Relaxed structures from a DFT study of these cases:
- an O vacancy with added F near the interface of amorphous Al2O3 on amorphous InGaZnO4
- an O vacancy near the interface of amorphous Al2O3 on amorphous InGaZnO4

They can include metastable forms and reference structures, such as a clean host or a free molecule. Learned potentials proposed many of the starting structures, and made any amorphous part.

A periodic cell (Al52FGa20In20O158Zn20, charge +1), relaxed in r2SCAN:
271
Lattice="11 0 0 0 11 0 0 0 25.6374" pbc="T T T"
O 7.579 9.459 0.233
Ga 8.292 3.67 0.341
O 0.309 9.908 0.263
In 2.543 3.893 0.476
Zn 6.941 0.227 0.662
Zn 3.554 0.493 0.67
O 5.681 7.178 0.655
Ga 5.782 5.303 0.986
In 9.426 9.077 1.042
O 8.985 5.248 1.105
In 3.586 7.491 1.127
O 5.914 3.156 1.166
In 10.944 6.126 1.157
O 1.409 7.689 1.15
O 3.906 5.273 1.427
O 3.117 2.172 1.628
O 3.372 9.771 1.614
O 9.024 2.592 1.693
Zn 10.922 2.899 1.664
O 0.447 0.99 1.758
Zn 1.482 9.603 1.859
O 0.92 4.461 2.17
O 5.885 0.236 2.39
O 9.623 7.512 2.502
O 8.866 10.588 2.463
Ga 5.767 2.063 2.575
O 6.392 5.449 2.796
Zn 8.467 5.745 2.969
Ga 10.427 0.315 3.106
O 4.278 7.625 3.166
Zn 4.513 4.709 3.307
Ga 2.782 1.993 3.414
O 0.399 9.704 3.491
In 4.254 9.813 3.523
Zn 8.8 2.806 3.6
O 0.995 6.702 3.719
O 4.542 2.764 3.808
O 7.043 2.037 3.973
Ga 1.212 4.854 3.998
Ga 10.68 7.962 3.956
O 6.507 9.009 4.026
O 2.884 0.346 4.145
In 7.5 10.904 4.08
O 1.55 2.971 4.315
O 9.389 4.485 4.264
In 6.004 6.938 4.366
Zn 2.794 7.12 4.353
O 10.03 1.392 4.539
O 3.106 5.179 4.528
O 7.973 6.823 5.027
O 5.724 9.863 5.046
Zn 1.564 10.189 5.04
O 2.931 8.847 5.148
Ga 5.71 2.691 5.404
O 6.239 4.426 5.499
Zn 0.109 2.863 5.667
O 10.592 8.151 5.744
O 8.57 10.187 5.722
O 0.812 4.889 5.924
In 8.347 4.954 6.013
O 4.993 6.821 6.173
F 6.766 1.305 6.269
In 2.788 4.063 6.356
O 4.207 2.357 6.496
In 8.648 8.222 6.641
In 9.796 0.501 6.747
Zn 0.283 6.562 6.74
O 0.839 10.739 6.739
In 3.939 8.377 6.937
Zn 2.801 0.943 7.057
O 1.525 2.511 7.143
O 9.714 2.624 7.063
O 4.242 10.46 7.34
Zn 5.652 5.383 7.382
O 9.421 6.274 7.409
O 1.77 7.675 7.576
O 7.423 4.419 7.837
O 6.987 8.785 7.825
In 6.418 10.815 7.804
Ga 0.822 9.268 7.893
O 3.982 4.491 8.009
O 8.419 0.415 8.38
Ga 4.394 2.722 8.539
O 10.111 8.938 8.482
In 8.052 2.567 8.575
O 6.031 1.867 8.688
In 0.25 3.081 8.763
Zn 8.525 5.534 9.049
O 3.304 1.197 9.073
O 4.184 8.343 9.051
O 5.904 6.104 9.273
O 1.953 9.779 9.328
Ga 3.865 10.232 9.258
O 10.907 1.087 9.358
Zn 2.251 7.572 9.547
O 9.465 3.849 9.653
In 6.287 8.135 9.693
O 5.657 10.408 9.909
Zn 1.608 0.567 10.008
O 1.667 3.929 10.001
Ga 9.968 7.942 10.065
O 8.299 7.091 10.226
In 9.378 0.198 10.421
O 4.514 3.417 10.384
Ga 4.684 5.281 10.353
O 0.469 6.952 10.365
Zn 6.005 1.369 10.601
O 7.943 1.718 10.669
O 3.186 6.401 10.76
Ga 2.845 3.029 11.184
O 9.739 9.363 11.28
O 2.142 1.403 11.623
In 1.187 5.36 11.605
In 9.17 3.036 11.712
O 3.397 9.352 11.798
O 5.413 5.917 12.026
Zn 7.498 6.358 11.982
Ga 4.212 7.5 11.976
O 5.904 8.456 11.98
O 5.164 1.228 12.287
O 10.99 3.662 12.286
Zn 5.026 10.319 12.345
O 8.114 4.641 12.447
O 10.086 1.012 12.461
O 2.805 4.228 12.553
Ga 0.887 1.252 12.937
Ga 9.801 8.933 13.085
O 8.301 7.777 13.241
Ga 2.284 9.124 13.283
Zn 4.344 4.87 13.434
O 0.541 8.283 13.402
O 3.235 7.362 13.499
O 0.549 5.628 13.633
Ga 5.945 2.024 13.704
O 7.811 2.196 13.748
Ga 6.687 8.455 13.798
O 1.5 10.758 13.841
O 5.878 3.83 14.017
Al 0.059 4.002 14.089
Al 7.734 4.091 14.079
O 6.257 10.211 14.067
O 0.811 2.39 14.34
Al 0.639 6.999 14.642
O 9.511 9.994 14.554
In 9.316 1.106 14.776
O 9.415 3.815 14.853
O 7.449 5.605 15.056
O 3.089 9.253 15.083
O 5.719 7.625 15.232
O 4.116 5.705 15.33
Al 3.626 7.526 15.316
O 5.336 1.463 15.395
O 10.197 7.274 15.602
Al 1.911 10.462 15.586
O 1.964 6.782 15.738
Al 6.19 10.938 15.68
O 3.056 3.391 15.786
Al 5.81 5.722 15.838
O 0.672 4.257 16.003
Al 8.64 6.518 16.048
Al 9.816 9.018 16.037
Al 1.385 2.507 16.065
Al 2.448 5.049 16.06
O 7.839 0.32 16.221
O 2.235 0.993 16.294
O 8.172 8.282 16.335
Al 4.587 2.776 16.406
O 0.456 9.696 16.356
O 10.505 1.879 16.503
Al 9.788 3.58 16.674
O 5.724 4.128 16.781
O 5.525 9.764 16.802
Al 6.509 8.238 16.941
O 8.056 2.829 17.24
O 8.927 5.167 17.195
O 3.949 7.674 17.285
O 6.649 6.412 17.377
Al 7.266 4.349 17.622
O 2.73 10.182 17.725
Al 7.895 1.167 17.776
O 2.508 5.208 17.836
O 4.282 1.954 17.925
Al 4.181 9.319 17.852
O 1.531 2.591 18.043
Al 2.628 1.059 18.137
Al 0.984 9.6 18.067
Al 2.721 6.877 18.322
O 10.319 3.533 18.493
O 6.478 0.549 18.645
Al 10.875 1.799 18.634
O 1.37 7.961 18.552
O 10.186 9.111 18.56
Al 1.159 4.308 18.655
O 6.75 8.518 18.72
O 0.858 0.217 18.83
O 9.309 0.834 18.773
O 0.129 5.759 18.907
Al 9.46 5.064 19.21
Al 7.207 6.805 19.156
O 7.467 4.756 19.333
O 8.947 6.849 19.335
Al 10.699 7.457 19.276
Al 5.111 1.533 19.466
O 4.553 9.353 19.641
Al 9.479 10.315 19.659
Al 6.382 9.986 19.79
O 3.33 0.913 19.893
O 3.454 6.742 19.935
O 1.891 4.238 20.349
O 0.446 1.927 20.445
O 5.952 6.402 20.359
O 5.99 2.812 20.458
O 7.992 10.184 20.517
Al 0.974 0.208 20.713
Al 4.84 7.774 20.74
Al 6.163 4.633 20.78
O 5.565 0.365 20.881
O 9.773 4.718 20.941
O 2.076 9.766 20.862
Al 3.758 10.496 20.938
O 0.11 7.491 21.011
Al 2.956 5.479 21.057
O 10.446 10.376 21.092
Al 1.304 2.996 21.483
O 6.197 8.785 21.476
O 4.388 4.586 21.646
Al 6.6 1.661 21.814
Al 0.057 5.788 21.805
Al 1.674 8.172 21.774
O 3.613 8.207 22.026
Al 7.601 9.611 22.137
O 8.275 2.33 22.247
O 1.822 6.27 22.158
O 7.208 4.846 22.293
Al 8.891 4.173 22.385
O 1.004 0.483 22.535
O 2.701 2.468 22.519
O 0.419 3.957 22.64
O 3.871 10.926 22.761
Al 4.153 3.383 22.926
Al 10.626 10.239 22.875
O 6.996 0.098 23.014
O 9.069 9.07 23
O 5.615 2.395 23.136
O 9.803 5.927 23.107
Al 2.478 0.857 23.304
O 0.791 8.861 23.291
O 5.045 6.413 23.649
Al 4.153 7.878 23.648
Al 6.608 5.747 23.693
Al 5.356 10.805 23.73
Al 9.294 7.455 23.767
Al 8.718 1.7 23.86
O 10.017 0.519 24.206
O 9.313 3.517 24.221
O 7.597 7.148 24.216
Al 0.09 3.942 24.334
O 5.363 9.107 24.255
O 4.077 3.483 24.705
O 2.851 8.011 24.801
O 2.157 0.545 24.97
Al 5.718 2.606 25.018
Al 1.068 8.382 25.021
O 6.715 4.587 25.084
O 5.204 0.779 25.233
O 7.52 1.92 25.175
O 1.02 5.149 25.207
O 10.289 7.655 25.234
Al 6.56 8.21 25.202
O 0.58 2.591 25.375
Al 0.456 0.746 25.519

A periodic cell (Al52FGa20In20O158Zn20, charge +1), relaxed in r2SCAN:
271
Lattice="11 0 0 0 11 0 0 0 25.6374" pbc="T T T"
O 7.571 9.485 0.205
O 0.286 9.911 0.216
Ga 8.298 3.737 0.283
In 2.571 3.928 0.507
Zn 6.929 0.244 0.698
Zn 3.56 0.538 0.695
O 5.718 7.18 0.671
In 9.414 9.1 1.014
Ga 5.679 5.279 1.069
O 8.971 5.308 1.073
In 10.961 6.137 1.144
In 3.579 7.511 1.069
O 1.396 7.722 1.119
O 5.834 3.219 1.179
O 3.83 5.385 1.296
O 9.104 2.683 1.599
O 3.345 9.816 1.623
O 0.399 0.949 1.73
O 3.092 2.183 1.684
Zn 0.015 2.872 1.652
Zn 1.465 9.646 1.829
O 0.939 4.469 2.149
O 5.803 0.301 2.354
O 8.79 10.596 2.444
O 9.638 7.535 2.465
Ga 5.768 2.13 2.598
O 6.38 5.518 2.857
Zn 8.45 5.792 2.927
Ga 10.367 0.281 3.086
O 4.281 7.678 3.083
Ga 2.82 1.996 3.484
Zn 8.859 2.836 3.503
O 0.411 9.72 3.49
In 4.236 9.865 3.536
O 1.031 6.691 3.664
O 7.153 2.097 3.827
O 4.571 2.674 3.939
Ga 10.717 7.965 3.9
Zn 4.976 4.688 4.008
Ga 1.299 4.837 3.966
In 7.341 10.941 4.1
O 9.36 4.529 4.195
Zn 2.844 7.078 4.221
In 6.076 7.314 4.181
O 2.889 0.346 4.263
O 1.529 2.965 4.295
O 6.039 9.364 4.401
O 10.075 1.44 4.482
O 3.182 5.162 4.57
O 7.971 6.855 4.906
O 2.935 8.764 5.131
Zn 1.563 10.107 5.103
O 8.684 10.083 5.485
Ga 5.654 2.445 5.558
O 6.182 4.236 5.559
Zn 0.165 2.943 5.697
O 10.584 8.149 5.682
O 0.747 4.924 5.843
O 6.451 0.862 5.917
In 8.361 4.96 5.934
O 5.291 6.888 6.105
In 9.738 0.548 6.463
In 2.751 4.293 6.543
In 8.614 8.221 6.507
O 4.104 2.454 6.694
Zn 0.268 6.6 6.667
O 0.811 10.822 6.763
In 3.81 8.116 6.928
O 9.739 2.636 7.027
Zn 2.735 0.968 7.075
O 1.545 2.655 7.23
Zn 5.874 5.524 7.327
O 4.088 10.308 7.311
O 9.378 6.33 7.356
O 3.025 6.124 7.503
O 1.466 7.876 7.621
In 6.329 10.753 7.63
O 7.499 4.421 7.783
O 7.06 8.775 7.806
O 8.423 0.415 8.124
Ga 0.779 9.498 8.093
F 4.469 4.354 8.175
In 8.113 2.531 8.53
O 6.137 1.784 8.686
Ga 4.473 2.517 8.65
O 10.072 9.143 8.726
In 0.241 3.067 8.828
Zn 8.591 5.529 9.026
O 3.32 1.126 9.114
O 4.151 8.245 9.06
Zn 2.308 7.044 9.188
Ga 3.813 10.123 9.213
O 6.01 6.099 9.282
O 1.942 9.862 9.466
O 10.948 1.143 9.576
O 9.435 3.802 9.676
In 6.32 8.145 9.671
O 5.666 10.313 9.772
O 1.713 3.938 10.017
In 9.378 10.888 9.979
Zn 1.662 0.596 10.188
Ga 10.052 7.907 10.169
O 0.519 6.829 10.274
O 8.385 7.059 10.252
O 4.539 3.385 10.414
Ga 4.83 5.236 10.389
Zn 6.189 1.097 10.583
O 8.101 1.455 10.604
O 3.265 6.33 10.707
Ga 2.881 3.061 11.224
O 9.81 9.357 11.354
In 1.17 5.35 11.627
O 2.221 1.458 11.759
In 9.203 2.798 11.754
O 3.412 9.358 11.836
Ga 4.211 7.527 11.909
O 5.915 8.46 11.946
O 5.484 5.918 12.035
Zn 7.629 6.289 11.985
O 5.251 1.182 12.228
O 10.962 3.679 12.278
O 8.155 4.521 12.4
Zn 4.99 10.304 12.456
O 2.844 4.313 12.555
O 10.146 1.059 12.791
Ga 0.964 1.249 13.073
Ga 9.82 8.95 13.148
O 8.331 7.742 13.244
Ga 2.3 9.094 13.31
Zn 4.385 4.94 13.446
O 0.569 8.264 13.427
O 3.293 7.316 13.472
O 0.543 5.627 13.647
Ga 5.947 2.022 13.668
O 7.803 2.171 13.746
Ga 6.702 8.412 13.763
O 1.567 10.735 13.907
O 5.889 3.83 13.986
Al 0.077 3.997 14.093
Al 7.768 4.048 14.061
O 6.27 10.169 14.065
O 1.035 2.529 14.336
Al 0.657 6.988 14.672
O 9.517 9.927 14.65
In 9.322 1.054 14.801
O 9.448 3.781 14.85
O 7.49 5.572 15.036
O 3.16 9.22 15.076
O 5.754 7.596 15.219
O 4.157 5.689 15.347
Al 3.684 7.5 15.304
O 5.335 1.443 15.356
Al 1.999 10.428 15.645
O 2.013 6.771 15.727
O 10.238 7.237 15.661
Al 6.2 10.921 15.664
O 3.099 3.403 15.833
Al 5.856 5.69 15.835
Al 1.437 2.519 16.086
O 0.687 4.271 16.072
Al 2.48 5.048 16.085
Al 8.665 6.489 16.053
Al 9.86 8.975 16.138
O 7.834 0.313 16.222
O 2.281 0.996 16.302
Al 4.621 2.751 16.404
O 8.2 8.236 16.365
O 0.526 9.652 16.363
O 10.563 1.868 16.473
Al 9.833 3.564 16.672
O 5.775 4.089 16.76
O 5.552 9.745 16.792
Al 6.532 8.214 16.935
O 8.097 2.799 17.246
O 8.944 5.138 17.198
O 3.984 7.659 17.291
O 6.663 6.383 17.371
Al 7.298 4.311 17.626
O 2.766 10.161 17.689
Al 7.909 1.144 17.779
O 4.323 1.931 17.922
O 2.535 5.212 17.856
Al 4.222 9.303 17.854
Al 2.664 1.053 18.14
O 1.564 2.578 18.056
Al 1.028 9.584 18.07
Al 2.757 6.876 18.332
O 10.341 3.508 18.496
O 10.186 9.089 18.494
Al 10.905 1.78 18.631
Al 1.174 4.297 18.64
O 1.39 7.946 18.562
O 6.5 0.526 18.65
O 9.342 0.802 18.747
O 6.758 8.495 18.717
O 0.892 0.199 18.822
O 0.133 5.742 18.894
Al 7.216 6.781 19.15
Al 9.467 5.037 19.212
Al 10.708 7.436 19.248
O 7.484 4.739 19.334
O 8.96 6.834 19.328
Al 5.135 1.513 19.47
O 4.569 9.343 19.638
Al 9.491 10.286 19.638
Al 6.398 9.965 19.796
O 3.355 0.892 19.884
O 3.475 6.737 19.945
O 1.888 4.238 20.343
O 0.458 1.908 20.44
O 5.963 6.385 20.353
O 5.998 2.803 20.452
O 8.012 10.167 20.51
Al 0.992 0.193 20.71
Al 4.859 7.762 20.746
Al 6.163 4.62 20.791
O 2.091 9.757 20.842
O 5.582 0.352 20.882
O 9.778 4.697 20.939
Al 3.778 10.481 20.947
O 0.126 7.47 20.984
Al 2.965 5.468 21.052
O 10.472 10.336 21.061
Al 1.309 2.989 21.475
O 6.214 8.778 21.464
O 4.386 4.57 21.641
Al 6.602 1.659 21.82
Al 0.062 5.763 21.813
Al 1.689 8.181 21.769
O 3.625 8.229 22.009
O 1.826 6.283 22.137
Al 7.603 9.615 22.14
O 8.27 2.333 22.243
O 7.196 4.849 22.301
Al 8.875 4.18 22.387
O 1.01 0.463 22.527
O 2.701 2.447 22.496
O 0.451 3.976 22.632
O 3.881 10.926 22.76
Al 4.146 3.365 22.923
Al 10.619 10.234 22.861
O 7.003 0.103 23.015
O 9.074 9.071 22.984
O 5.616 2.395 23.13
O 9.787 5.936 23.076
Al 2.48 0.846 23.309
O 0.781 8.852 23.26
O 5.033 6.43 23.617
Al 4.158 7.903 23.636
Al 6.587 5.749 23.711
Al 5.361 10.823 23.749
Al 9.282 7.455 23.756
Al 8.698 1.701 23.863
O 10.005 0.524 24.175
O 9.323 3.531 24.193
O 7.588 7.155 24.197
Al 0.11 3.925 24.328
O 5.369 9.116 24.25
O 4.055 3.46 24.691
O 2.839 8.051 24.76
O 2.163 0.531 24.971
Al 5.711 2.637 25.027
Al 1.054 8.391 25.001
O 6.691 4.592 25.093
O 5.203 0.804 25.234
O 7.51 1.953 25.185
O 1.004 5.149 25.195
O 10.279 7.659 25.211
Al 6.563 8.212 25.205
O 0.599 2.571 25.343
Al 0.451 0.74 25.494

A periodic cell (Al52FGa20In20O158Zn20, charge -1), relaxed in r2SCAN:
271
Lattice="11 0 0 0 11 0 0 0 25.6374" pbc="T T T"
O 7.547 9.449 0.225
O 0.273 9.896 0.233
Ga 8.264 3.72 0.264
In 2.522 3.892 0.485
O 5.656 7.129 0.627
Zn 6.914 0.225 0.705
Zn 3.557 0.481 0.694
O 8.916 5.331 0.96
Ga 5.622 5.242 1.086
In 10.909 6.119 1.13
In 3.536 7.469 1.12
O 1.357 7.691 1.1
In 9.395 9.072 1.05
O 5.819 3.196 1.18
O 3.772 5.333 1.327
O 9.039 2.625 1.545
O 3.071 2.156 1.628
Zn 10.931 2.857 1.637
O 3.333 9.744 1.596
O 0.374 0.944 1.731
Zn 1.453 9.595 1.854
O 0.867 4.445 2.134
O 5.746 0.272 2.318
O 9.61 7.498 2.503
O 8.768 10.571 2.464
Ga 5.73 2.093 2.599
Zn 8.306 5.789 2.79
O 6.284 5.529 2.87
Ga 10.358 0.244 3.09
O 4.269 7.624 3.134
Ga 2.803 1.97 3.426
Zn 8.78 2.788 3.457
O 0.389 9.682 3.502
In 4.263 9.821 3.506
O 1.098 6.732 3.61
O 7.1 2.025 3.839
O 4.528 2.652 3.916
Ga 1.194 4.864 3.933
Ga 10.724 7.909 3.948
O 9.099 4.54 3.99
Zn 4.829 4.689 4.035
O 2.855 0.296 4.117
In 7.361 10.908 4.187
O 1.616 2.998 4.305
In 6.059 7.259 4.339
Zn 2.845 7.13 4.38
O 6.067 9.328 4.382
O 10.071 1.432 4.454
O 3.034 5.196 4.729
O 7.952 6.886 5.108
Zn 1.594 10.115 5.091
O 3.034 8.85 5.192
O 0.214 4.846 5.541
O 8.794 10.084 5.501
Ga 5.642 2.444 5.558
Zn 0.145 2.816 5.584
O 5.967 4.244 5.556
O 10.698 8.033 5.743
In 8.834 5.04 5.943
O 6.409 0.841 5.95
O 5.059 6.863 6.171
In 9.832 0.531 6.533
In 2.62 4.111 6.502
In 8.718 8.259 6.601
O 4.101 2.476 6.743
Zn 0.381 6.482 6.793
O 0.844 10.713 6.777
O 9.72 2.636 6.948
O 1.461 2.459 7.137
In 3.949 8.351 7.056
Zn 2.754 0.935 7.225
Zn 5.939 5.437 7.192
O 9.472 6.438 7.511
O 4.138 10.441 7.464
O 7.635 4.445 7.578
O 1.888 7.83 7.646
O 7.106 8.874 7.831
In 6.368 10.868 7.764
O 1.408 5.189 7.887
F 4.144 4.631 8.076
Ga 0.967 9.362 8.091
O 8.488 0.426 8.169
In 8.217 2.599 8.479
O 6.199 1.955 8.643
Ga 4.503 2.664 8.62
In 0.367 3.398 8.745
O 10.238 9.112 8.73
Zn 8.468 5.582 9.017
O 3.392 1.286 9.212
O 6.14 6.041 9.184
Zn 2.048 6.555 9.169
O 4.385 8.338 9.165
Ga 3.878 10.169 9.417
O 1.994 10.028 9.457
O 10.904 1.417 9.6
O 9.473 3.929 9.629
In 6.441 8.145 9.674
O 5.716 10.508 9.906
In 9.491 10.979 10.009
Zn 1.629 0.822 10.063
O 1.822 3.834 10.176
Ga 10.084 7.907 10.184
Ga 4.904 5.321 10.339
O 8.374 7.135 10.279
O 4.66 3.478 10.352
O 0.468 6.761 10.431
Zn 6.223 1.339 10.592
O 8.146 1.548 10.584
O 3.312 6.334 10.637
Ga 3.061 2.981 11.288
O 9.84 9.394 11.338
In 9.318 2.89 11.636
In 1.302 5.268 11.721
O 2.285 1.397 11.77
Ga 4.214 7.604 11.788
O 3.45 9.434 11.783
O 5.938 8.532 11.919
O 5.555 6.008 11.976
Zn 7.672 6.298 12.005
O 5.232 1.325 12.235
O 0.031 3.662 12.338
Zn 5.094 10.398 12.315
O 8.208 4.53 12.395
O 2.968 4.221 12.626
O 10.158 1.071 12.754
Ga 0.982 1.279 13.036
Ga 9.851 8.977 13.131
O 8.35 7.784 13.238
Ga 2.339 9.135 13.27
Zn 4.468 5.033 13.385
O 3.345 7.371 13.405
O 0.596 8.273 13.423
Ga 5.947 2.096 13.703
O 0.645 5.596 13.722
Ga 6.7 8.452 13.712
O 7.795 2.186 13.795
O 1.558 10.741 13.892
O 5.936 3.909 14.026
Al 7.822 4.052 14.047
O 6.286 10.214 14.03
Al 0.104 3.977 14.123
O 1.012 2.481 14.386
O 9.543 9.947 14.64
Al 0.686 7.008 14.675
In 9.342 1.079 14.768
O 9.477 3.769 14.873
O 7.546 5.586 15.026
O 3.167 9.233 15.065
O 5.778 7.609 15.182
O 4.176 5.708 15.324
Al 3.715 7.516 15.262
O 5.338 1.462 15.372
Al 1.991 10.434 15.616
Al 6.216 10.937 15.638
O 2.048 6.796 15.724
O 10.257 7.245 15.659
Al 5.887 5.655 15.776
O 3.106 3.404 15.851
Al 1.454 2.511 16.113
O 0.703 4.259 16.122
Al 2.504 5.06 16.069
Al 8.683 6.5 16.071
Al 9.87 8.986 16.118
O 7.848 0.317 16.212
O 2.292 0.981 16.316
Al 4.622 2.754 16.422
O 8.22 8.249 16.374
O 0.536 9.654 16.365
O 10.566 1.856 16.517
Al 9.843 3.555 16.689
O 5.778 4.09 16.765
O 5.565 9.754 16.765
Al 6.532 8.209 16.902
O 8.956 5.133 17.205
O 8.098 2.797 17.261
O 6.684 6.378 17.337
O 4.017 7.665 17.286
Al 7.303 4.315 17.621
O 2.781 10.155 17.717
Al 7.913 1.135 17.772
O 2.555 5.22 17.846
Al 4.245 9.307 17.843
O 4.324 1.928 17.936
O 1.576 2.57 18.07
Al 1.043 9.579 18.072
Al 2.667 1.038 18.152
Al 2.779 6.883 18.317
O 10.345 3.503 18.509
O 10.204 9.087 18.507
O 6.502 0.515 18.648
Al 10.903 1.772 18.617
Al 1.174 4.307 18.609
O 1.403 7.939 18.555
O 6.743 8.489 18.695
O 0.893 0.194 18.824
O 9.336 0.792 18.755
O 0.131 5.745 18.866
Al 7.213 6.779 19.13
Al 9.474 5.044 19.201
O 7.476 4.74 19.328
O 8.954 6.836 19.316
Al 10.716 7.431 19.252
Al 5.138 1.5 19.473
O 4.571 9.337 19.638
Al 9.492 10.275 19.639
Al 6.395 9.952 19.788
O 3.359 0.881 19.894
O 3.472 6.738 19.945
O 1.877 4.24 20.327
O 5.958 6.381 20.337
O 0.45 1.899 20.44
O 6 2.794 20.444
O 8.009 10.14 20.503
Al 0.978 0.188 20.715
Al 6.158 4.615 20.776
Al 4.854 7.752 20.75
O 2.074 9.748 20.838
O 5.588 0.34 20.881
O 9.773 4.703 20.931
Al 3.764 10.458 20.947
Al 2.952 5.466 21.045
O 0.116 7.469 20.984
O 10.455 10.341 21.071
Al 1.298 2.994 21.458
O 6.21 8.763 21.461
O 4.375 4.552 21.615
Al 6.593 1.65 21.815
Al 0.057 5.776 21.807
Al 1.67 8.164 21.765
O 3.616 8.243 22.008
O 1.83 6.271 22.146
Al 7.596 9.6 22.136
O 8.26 2.315 22.227
O 7.188 4.838 22.29
Al 8.87 4.173 22.374
O 1.002 0.449 22.531
O 2.685 2.441 22.485
O 0.437 3.967 22.622
O 3.871 10.922 22.754
Al 4.132 3.358 22.907
Al 10.611 10.22 22.866
O 6.994 0.085 23.011
O 9.059 9.053 22.985
O 5.598 2.386 23.114
O 9.779 5.928 23.077
Al 2.47 0.842 23.309
O 0.773 8.842 23.265
O 5.012 6.413 23.554
Al 4.134 7.882 23.64
Al 6.56 5.728 23.703
Al 5.35 10.804 23.742
Al 9.256 7.438 23.763
Al 8.683 1.684 23.852
O 9.99 0.507 24.172
O 9.303 3.51 24.169
O 7.559 7.135 24.193
O 5.354 9.097 24.245
Al 0.084 3.911 24.315
O 4.031 3.454 24.675
O 2.824 8.015 24.77
O 2.149 0.513 24.968
Al 5.691 2.628 25.017
Al 1.04 8.376 25.005
O 6.636 4.554 25.068
O 5.181 0.79 25.216
O 7.477 1.929 25.152
O 0.973 5.134 25.185
O 10.249 7.66 25.213
Al 6.535 8.186 25.211
O 0.58 2.556 25.331
Al 0.441 0.721 25.506
